Relaxed crystal structures

Ba4Al6O12Te (I-43m), relaxed in r2SCAN:
{"group": "I-43m", "cell": {"a": 9.608}, "sites": [["Ba", "8c", 0.2113, 0.2113, 0.2113], ["Al", "12d", 0.25, 0.5, 0], ["Te", "2a", 0, 0, 0], ["O", "24g", 0.1545, 0.1545, 0.4848]]}

Ba4Al5SiAsO12 (I-4), relaxed in r2SCAN:
{"group": "I-4", "cell": {"a": 9.514, "c": 9.473}, "sites": [["Ba", "8g", 0.1978, 0.1887, 0.1929], ["Si", "2c", 0, 0.5, 0.25], ["Al", "2d", 0, 0.5, 0.75], ["Al", "8g", 0.2491, 0.5013, 0.0003], ["As", "2a", 0, 0, 0], ["O", "8g", 0.1554, 0.1537, 0.4801], ["O", "8g", 0.1422, 0.4828, 0.155], ["O", "8g", 0.477, 0.1529, 0.1528]]}

Ba2Al2Si2O8Te (R-3), relaxed in r2SCAN:
{"group": "R-3", "cell": {"a": 5.238, "c": 35.888}, "sites": [["Ba", "6c", 0, 0, 0.3898], ["Te", "3a", 0, 0, 0], ["Si", "6c", 0, 0, 0.1192], ["Al", "6c", 0, 0, 0.2109], ["O", "6c", 0, 0, 0.1635], ["O", "18f", 0.3233, 0.2401, 0.1028]]}

Na2BaTe2 (P-3m1), relaxed in r2SCAN:
{"group": "P-3m1", "cell": {"a": 5.074, "c": 8.26}, "sites": [["Ba", "1a", 0, 0, 0], ["Na", "2d", "1/3", "2/3", 0.6255], ["Te", "2d", "1/3", "2/3", 0.2421]]}

Li2Ba4Si4O12Te (I-42m), relaxed in r2SCAN:
{"group": "I-42m", "cell": {"a": 9.406, "c": 9.783}, "sites": [["Ba", "8i", 0.2112, 0.2112, 0.2144], ["Li", "4d", 0, 0.5, 0.25], ["Si", "8g", 0.2454, 0, 0.5], ["Te", "2a", 0, 0, 0], ["O", "8i", 0.1421, 0.1421, 0.4831], ["O", "16j", 0.1731, 0.4852, 0.1424]]}

Li2BaMgTe3 (C2/m), relaxed in r2SCAN:
{"group": "C2/m", "cell": {"a": 8.129, "b": 14.1, "c": 8.108, "beta": 89.43}, "sites": [["Ba", "4g", 0, 0.3287, 0], ["Mg", "4i", 0.3258, 0, 0.6258], ["Li", "8j", 0.8379, 0.1702, 0.6197], ["Te", "4i", 0.3397, 0, 0.2753], ["Te", "8j", 0.8307, 0.1661, 0.2714]]}

Ba2BiTaO6 (R-3), relaxed in HSEsol:
{"group": "R-3", "cell": {"a": 6.038, "c": 14.546}, "sites": [["Ba", "6c", 0, 0, 0.2513], ["Bi", "3a", 0, 0, 0], ["Ta", "3b", 0, 0, 0.5], ["O", "18f", 0.2378, 0.3633, 0.0885]]}

BaPbTi2O6 (I4mm), relaxed in HSEsol:
{"group": "I4mm", "cell": {"a": 5.506, "c": 8.2}, "sites": [["Ba", "2a", 0, 0, 0], ["Pb", "2a", 0, 0, 0.5306], ["Ti", "4b", 0, 0.5, 0.258], ["O", "4b", 0, 0.5, 0.9742], ["O", "8c", 0.2553, 0.2553, 0.2273]]}

Ba2PbWO6 (C2/m), relaxed in HSEsol:
{"group": "I2/m", "cell": {"a": 6.149, "b": 5.971, "c": 8.526, "beta": 91.95}, "sites": [["Ba", "4i", 0.5092, 0, 0.2467], ["Pb", "2a", 0, 0, 0], ["W", "2c", 0, 0, 0.5], ["O", "4i", 0.0854, 0, 0.2865], ["O", "8j", 0.2877, 0.2747, 0.9501]]}

KBa3Al5SiO12Te (P2), relaxed in r2SCAN:
{"group": "P2", "cell": {"a": 9.554, "b": 9.531, "c": 9.549, "beta": 90.21}, "sites": [["K", "2e", 0.1975, 0.2024, 0.207], ["Ba", "2e", 0.2182, 0.7861, 0.7902], ["Ba", "2e", 0.7147, 0.7174, 0.7222], ["Ba", "2e", 0.7092, 0.2952, 0.3014], ["Te", "1a", 0, 0.9677, 0], ["Te", "1d", 0.5, 0.5242, 0.5], ["Si", "1c", 0.5, 0.2494, 0], ["Si", "1b", 0, 0.75, 0.5], ["Al", "1c", 0.5, 0.749, 0], ["Al", "1b", 0, 0.2494, 0.5], ["Al", "2e", 0.4986, 0.0022, 0.2485], ["Al", "2e", 0.7508, 0.0019, 0.5021], ["Al", "2e", 0.0005, 0.4974, 0.7494], ["Al", "2e", 0.2508, 0.496, 0.0021], ["O", "2e", 0.1536, 0.492, 0.1554], ["O", "2e", 0.8431, 0.5116, 0.155], ["O", "2e", 0.6526, 0.9825, 0.6533], ["O", "2e", 0.3452, 0.0131, 0.6547], ["O", "2e", 0.4909, 0.1557, 0.1428], ["O", "2e", 0.8578, 0.8452, 0.4902], ["O", "2e", 0.9912, 0.655, 0.6423], ["O", "2e", 0.3587, 0.345, 0.9845], ["O", "2e", 0.1548, 0.1549, 0.489], ["O", "2e", 0.5128, 0.8472, 0.1528], ["O", "2e", 0.6528, 0.6513, 0.9876], ["O", "2e", 0.023, 0.3486, 0.651]]}

Ba2BiTaO6 (C2/m), relaxed in r2SCAN:
{"group": "I2/m", "cell": {"a": 6.11, "b": 6.046, "c": 8.54, "beta": 90.44}, "sites": [["Ba", "4i", 0.5047, 0, 0.2489], ["Bi", "2a", 0, 0, 0], ["Ta", "2c", 0, 0, 0.5], ["O", "4i", 0.064, 0, 0.2712], ["O", "8j", 0.2726, 0.2678, 0.9653]]}

BaSrCu4O4 (I-4m2), relaxed in HSEsol:
{"group": "I-4m2", "cell": {"a": 5.555, "c": 9.826}, "sites": [["Ba", "2a", 0, 0, 0], ["Sr", "2c", 0, 0.5, 0.25], ["Cu", "8i", 0.2483, 0, 0.3828], ["O", "4e", 0, 0, 0.2628], ["O", "4f", 0, 0.5, 0.4981]]}

BaSrBiTaO6 (Pc), relaxed in r2SCAN:
{"group": "Pn", "cell": {"a": 5.995, "b": 6.041, "c": 8.452, "beta": 90.53}, "sites": [["Ba", "2a", 0.995, 0.7717, 0.25], ["Sr", "2a", 0.0099, 0.7078, 0.7471], ["Bi", "2a", 0.0007, 0.2515, -0.0005], ["Ta", "2a", 0.4981, 0.7495, 0.0003], ["O", "2a", 0.0907, 0.2471, 0.2772], ["O", "2a", 0.9327, 0.2897, 0.7332], ["O", "2a", 0.6711, 0.0103, 0.0524], ["O", "2a", 0.2915, 0.4772, 0.9655], ["O", "2a", 0.23, 0.9241, 0.9551], ["O", "2a", 0.755, 0.5328, 0.04]]}
